Relaxed structures from a DFT study of HCl adsorbed on hydroxylated wurtzite ZnO(0001), with 5.6 bridging OH per nm²

They can include metastable forms and reference structures, such as a clean host or a free molecule. Learned potentials proposed many of the starting structures, and made any amorphous part.

A slab (ClH13O54Zn48), relaxed in r2SCAN+rVV10 with the first 54 atoms held:
116
Lattice="11.174 0 0 -5.587 9.677 0 0 0 29" pbc="T T F"
H 0.863 1.576 5
H 6.45 1.576 5
H 0.863 4.802 5
H 6.45 4.801 5
H 0.863 8.027 5
H 6.45 8.027 5
O 0.86 1.577 5.964
O 6.447 1.577 5.964
O 3.672 3.197 5.997
O 9.259 3.197 5.997
O 0.86 4.803 5.964
O 6.447 4.803 5.964
O -1.915 6.423 5.997
O 3.672 6.423 5.997
O 0.86 8.028 5.964
O 6.447 8.029 5.964
O -1.915 9.648 5.997
O 3.672 9.649 5.997
Zn 4.475 1.585 6.592
Zn 10.062 1.585 6.592
Zn 1.898 3.19 6.626
Zn 7.486 3.19 6.626
Zn -1.112 4.81 6.592
Zn 4.475 4.81 6.592
Zn -3.688 6.416 6.626
Zn 1.899 6.416 6.626
Zn -1.112 8.036 6.592
Zn 4.475 8.036 6.592
Zn -3.688 9.642 6.626
Zn 1.898 9.642 6.626
O 4.606 1.587 8.586
O 10.193 1.587 8.586
O 1.752 3.179 8.559
O 7.339 3.179 8.559
O -0.981 4.812 8.586
O 4.606 4.812 8.586
O 1.752 6.405 8.559
O 7.339 6.405 8.559
O -0.981 8.038 8.586
O 4.606 8.038 8.586
O -3.836 9.63 8.559
O 1.752 9.63 8.559
Zn 3.638 3.2 9.166
Zn 9.225 3.2 9.166
Zn -1.949 6.425 9.166
Zn 3.638 6.425 9.166
Zn -1.949 9.651 9.166
Zn 3.638 9.651 9.166
Zn 0.864 1.565 9.272
Zn 6.451 1.565 9.272
Zn 0.864 4.791 9.272
Zn 6.451 4.79 9.272
Zn 0.864 8.016 9.272
Zn 6.451 8.016 9.272
O 3.548 3.183 11.137
O 9.182 3.177 11.127
O -2.004 6.431 11.139
O 3.6 6.406 11.125
O -1.964 9.636 11.119
O 3.627 9.675 11.139
O 0.912 1.579 11.239
O 6.448 1.576 11.219
O 0.88 4.819 11.233
O 6.446 4.799 11.23
O 6.472 7.982 11.216
O 0.885 8.062 11.224
Zn 4.541 1.592 11.724
Zn -1.042 4.805 11.675
Zn 4.535 4.773 11.724
Zn -1.021 8.031 11.736
Zn 4.558 8.028 11.668
Zn 10.184 1.605 11.756
Zn -3.787 9.608 11.805
Zn 7.361 3.184 11.909
Zn 1.789 6.449 11.895
Zn 1.806 9.671 11.933
Zn 1.76 3.208 12.012
Zn 7.37 6.381 11.976
O 4.498 1.58 13.648
O -1.079 4.788 13.599
O 4.533 8.011 13.592
O -0.934 1.658 13.691
O 4.454 4.739 13.654
O -1.022 8.024 13.669
O -3.652 9.282 13.802
O 7.471 0.046 13.918
O 7.343 3.181 13.887
O 1.81 6.56 13.898
O 1.685 3.355 14.018
O 7.379 6.317 13.992
H 1.436 0.301 14.247
Zn 9.393 0.006 14.27
Zn 9.204 3.222 14.329
Zn -1.869 6.408 14.35
Zn 3.695 6.398 14.292
Zn 0.684 5.016 14.433
Zn 3.633 3.133 14.481
Zn 0.761 8.13 14.542
Zn -1.764 9.649 14.479
Zn 6.283 1.601 14.562
Zn 6.218 4.734 14.579
Zn 6.209 7.839 14.605
Zn 0.498 2.043 15.057
O 5.416 9.611 15.614
O 5.375 3.188 15.721
O -0.29 6.33 15.702
O 5.211 6.387 15.725
O -0.097 9.616 15.722
O -0.81 3.216 15.992
Cl 2.5 1.492 16.309
H -0.423 5.972 16.584
H 5.411 9.546 16.573
H 5.235 3.148 16.671
H 5.082 6.404 16.676
H -0.252 9.591 16.67
H -1.121 2.884 16.837
